Relaxed structures: Rh(111) on NaTaO3(001) (orthorhombic perovskite structure)

The metal film is strained to fit the substrate, and the learned potential PET-MAD placed it. DFT then relaxed the substrate's upper half and the film's two nearest planes, with the rest of the film rigid.

The interface (16 Na, 48 O, 56 Rh and 16 Ta atoms), relaxed in r2SCAN+rVV10:
136
Lattice="5.5038 7.7425 0 -5.5038 7.7425 0 0 0 29.594" pbc="T T F"
O 1.671 3.806 5.5
O -3.833 7.81 5.5
O 1.671 7.81 5.5
O 1.671 11.549 5.5
Na -2.62 5.808 6.002
Na 2.884 5.808 6.002
O -0.208 5.808 6.092
O -0.208 13.551 6.092
Na -2.622 9.679 6.284
Na 2.881 9.679 6.284
O -0.23 1.937 6.453
Ta 0.219 3.908 6.546
Ta -5.285 7.707 6.546
Ta 0.219 7.707 6.546
O -0.23 9.679 6.453
Ta 0.219 11.651 6.546
O -1.691 4.049 7.518
O -1.692 7.566 7.518
O 3.812 7.566 7.518
O -1.692 11.791 7.518
O 1.047 4.083 8.182
O -4.457 7.533 8.182
O 1.047 7.533 8.182
O 1.047 11.825 8.182
O -2.891 9.679 8.829
O 2.613 9.679 8.829
Ta -2.607 3.856 9.145
Ta -2.607 7.759 9.145
Ta 2.897 7.759 9.145
Ta -2.607 11.598 9.145
Na 0.255 1.936 9.333
Na -0.009 5.808 9.321
Na 0.255 9.679 9.333
Na -0.009 13.55 9.321
O -2.695 5.807 9.508
O 2.808 5.807 9.508
O -1.162 3.581 10.346
O -1.162 8.032 10.346
O 4.342 8.032 10.346
O -1.162 11.324 10.346
O 1.612 3.614 10.806
O -3.885 7.994 10.811
O 1.586 7.969 10.815
O 1.593 11.38 10.799
O 0.016 5.798 11.612
O 0.041 13.56 11.621
Na 2.719 5.844 11.831
Na 2.968 9.685 11.847
Na -2.738 5.825 11.903
Na -2.533 9.672 11.926
Ta 0.139 3.866 11.971
Ta 0.055 7.747 11.98
Ta -5.349 7.758 11.978
Ta 0.11 11.617 11.961
O -0.106 1.929 12.293
O -0.084 9.69 12.293
O -1.634 4.048 13.005
O -1.634 7.537 13.031
O -1.686 11.873 12.981
O 3.898 7.466 13.095
O 1.12 4.121 13.576
O 1.137 7.483 13.579
O -4.356 7.557 13.582
O 1.155 11.829 13.562
O -2.94 9.72 14.378
O 2.597 9.657 14.379
Na 0.202 1.893 14.641
Ta -2.591 3.899 14.607
Ta 2.828 7.745 14.594
Na 0.249 9.765 14.595
Ta -2.584 11.632 14.642
Na -0.001 5.834 14.731
Na 0.115 13.571 14.717
Ta -2.604 7.813 14.763
O -2.652 5.805 14.867
O 2.635 5.801 15.115
O -0.877 11.549 15.395
O -0.897 8.095 15.484
O -0.96 3.658 15.603
O 4.39 7.849 15.769
Rh -3.61 7.733 17.227
Rh 2.657 5.51 17.311
Rh -2.034 3.3 17.354
Rh 0.3 4.413 17.407
Rh 3.081 8.28 17.371
Rh -1.233 8.806 17.412
Rh -3.217 10.513 17.369
Rh -0.834 11.575 17.411
Rh 1.532 12.714 17.446
Rh -1.644 6.114 17.521
Rh 0.735 7.182 17.485
Rh 1.151 9.944 17.489
Rh -0.432 14.362 17.465
Rh -0.017 1.643 17.554
Rh 0.807 2.923 19.633
Rh -1.172 4.601 19.637
Rh 1.183 5.652 19.558
Rh -3.141 6.267 19.638
Rh 3.541 6.771 19.63
Rh 1.619 8.456 19.598
Rh -2.743 9.001 19.583
Rh -0.38 10.109 19.588
Rh 1.991 11.242 19.591
Rh -2.343 11.775 19.569
Rh 0.014 12.897 19.57
Rh -0.765 7.358 19.652
Rh -5.104 7.906 19.66
Rh 3.948 9.579 19.651
Rh -0.709 3.112 21.777
Rh 1.65 4.218 21.777
Rh -2.674 4.771 21.777
Rh -0.315 5.877 21.777
Rh 2.043 6.983 21.777
Rh -2.281 7.536 21.777
Rh 4.402 8.089 21.777
Rh 0.078 8.642 21.777
Rh -4.247 9.195 21.777
Rh 2.436 9.748 21.777
Rh -1.888 10.301 21.777
Rh 0.471 11.407 21.777
Rh -1.495 13.066 21.777
Rh 0.864 14.172 21.777
Rh -0.184 1.637 23.965
Rh -2.15 3.296 23.965
Rh 0.209 4.402 23.965
Rh 2.567 5.508 23.965
Rh -1.757 6.061 23.965
Rh 0.602 7.167 23.965
Rh -3.723 7.72 23.965
Rh 2.961 8.273 23.965
Rh -1.364 8.826 23.965
Rh 0.995 9.932 23.965
Rh -3.329 10.486 23.965
Rh -0.971 11.592 23.965
Rh 1.388 12.698 23.965
Rh -0.578 14.357 23.965

The substrate's slab alone (16 Na, 48 O and 16 Ta atoms), relaxed in r2SCAN+rVV10:
80
Lattice="5.5038 7.7425 0 -5.5038 7.7425 0 0 0 29.594" pbc="T T F"
O 1.671 3.806 5.5
O -3.833 7.81 5.5
O 1.671 7.81 5.5
O 1.671 11.549 5.5
Na -2.62 5.808 6.002
Na 2.884 5.808 6.002
O -0.208 5.808 6.092
O -0.208 13.551 6.092
Na -2.622 9.679 6.284
Na 2.881 9.679 6.284
O -0.23 1.937 6.453
Ta 0.219 3.908 6.546
Ta -5.285 7.707 6.546
Ta 0.219 7.707 6.546
O -0.23 9.679 6.453
Ta 0.219 11.651 6.546
O -1.691 4.049 7.518
O -1.692 7.566 7.518
O 3.812 7.566 7.518
O -1.692 11.791 7.518
O 1.047 4.083 8.182
O -4.457 7.533 8.182
O 1.047 7.533 8.182
O 1.047 11.825 8.182
O -2.891 9.679 8.829
O 2.613 9.679 8.829
Ta -2.607 3.856 9.145
Ta -2.607 7.759 9.145
Ta 2.897 7.759 9.145
Ta -2.607 11.598 9.145
Na 0.255 1.936 9.333
Na -0.009 5.808 9.321
Na 0.255 9.679 9.333
Na -0.009 13.55 9.321
O -2.695 5.807 9.508
O 2.808 5.807 9.508
O -1.162 3.581 10.346
O -1.162 8.032 10.346
O 4.342 8.032 10.346
O -1.162 11.324 10.346
O 1.609 3.636 10.83
O -3.895 7.978 10.83
O 1.609 7.978 10.83
O 1.609 11.378 10.83
O 0.004 5.806 11.639
O 0.004 13.549 11.639
Na -2.746 5.806 11.805
Na 2.757 5.806 11.805
Na -2.504 9.678 11.806
Na 3 9.678 11.806
Ta 0.134 3.861 12.004
Ta -5.369 7.751 12.004
Ta 0.135 7.751 12.004
Ta 0.134 11.603 12.004
O -0.132 1.935 12.289
O -0.132 9.677 12.289
O -1.725 4.06 12.96
O -1.725 7.552 12.96
O 3.779 7.552 12.96
O -1.725 11.802 12.96
O 1.031 4.051 13.641
O -4.473 7.561 13.641
O 1.031 7.561 13.641
O 1.031 11.793 13.641
Ta -2.555 3.904 14.597
Ta -2.555 7.708 14.597
Ta 2.949 7.708 14.597
Ta -2.555 11.646 14.597
O -3.009 9.677 14.695
O 2.494 9.677 14.695
Na 0.106 1.935 14.867
Na 0.106 9.677 14.867
O -2.974 5.806 15.042
O 2.53 5.806 15.042
Na 0.108 5.806 15.151
Na 0.108 13.548 15.151
O -1.109 3.802 15.649
O -1.109 7.81 15.649
O 4.395 7.81 15.649
O -1.109 11.545 15.649

The strained film alone (56 Rh atoms), relaxed in r2SCAN+rVV10:
56
Lattice="5.5038 7.7425 0 -5.5038 7.7425 0 0 0 29.594" pbc="T T F"
Rh -0.06 1.671 17.964
Rh -2.026 3.33 17.964
Rh 0.333 4.436 17.964
Rh 2.692 5.542 17.964
Rh -1.632 6.095 17.964
Rh 0.726 7.201 17.964
Rh -3.598 7.754 17.964
Rh 3.085 8.307 17.964
Rh -1.239 8.86 17.964
Rh 1.119 9.966 17.964
Rh -3.205 10.519 17.964
Rh -0.846 11.626 17.964
Rh 1.512 12.732 17.964
Rh -0.453 14.391 17.964
Rh 0.779 2.963 20.137
Rh -1.187 4.622 20.137
Rh 1.172 5.728 20.137
Rh -3.153 6.281 20.137
Rh 3.531 6.834 20.137
Rh -0.794 7.387 20.137
Rh -5.118 7.94 20.137
Rh 1.565 8.493 20.137
Rh -2.759 9.046 20.137
Rh 3.924 9.599 20.137
Rh -0.401 10.152 20.137
Rh 1.958 11.258 20.137
Rh -2.366 11.811 20.137
Rh -0.008 12.917 20.137
Rh -0.731 3.149 22.299
Rh 1.628 4.255 22.299
Rh -2.697 4.808 22.299
Rh -0.338 5.914 22.299
Rh 2.021 7.021 22.299
Rh -2.304 7.574 22.299
Rh 4.38 8.127 22.299
Rh 0.055 8.68 22.299
Rh -4.269 9.233 22.299
Rh 2.414 9.786 22.299
Rh -1.91 10.339 22.299
Rh 0.448 11.445 22.299
Rh -1.517 13.104 22.299
Rh 0.841 14.21 22.299
Rh -0.207 1.675 24.487
Rh -2.172 3.334 24.487
Rh 0.186 4.44 24.487
Rh 2.545 5.546 24.487
Rh -1.779 6.099 24.487
Rh 0.579 7.205 24.487
Rh -3.745 7.758 24.487
Rh 2.938 8.311 24.487
Rh -1.386 8.864 24.487
Rh 0.972 9.97 24.487
Rh -3.352 10.523 24.487
Rh -0.993 11.629 24.487
Rh 1.366 12.735 24.487
Rh -0.6 14.394 24.487
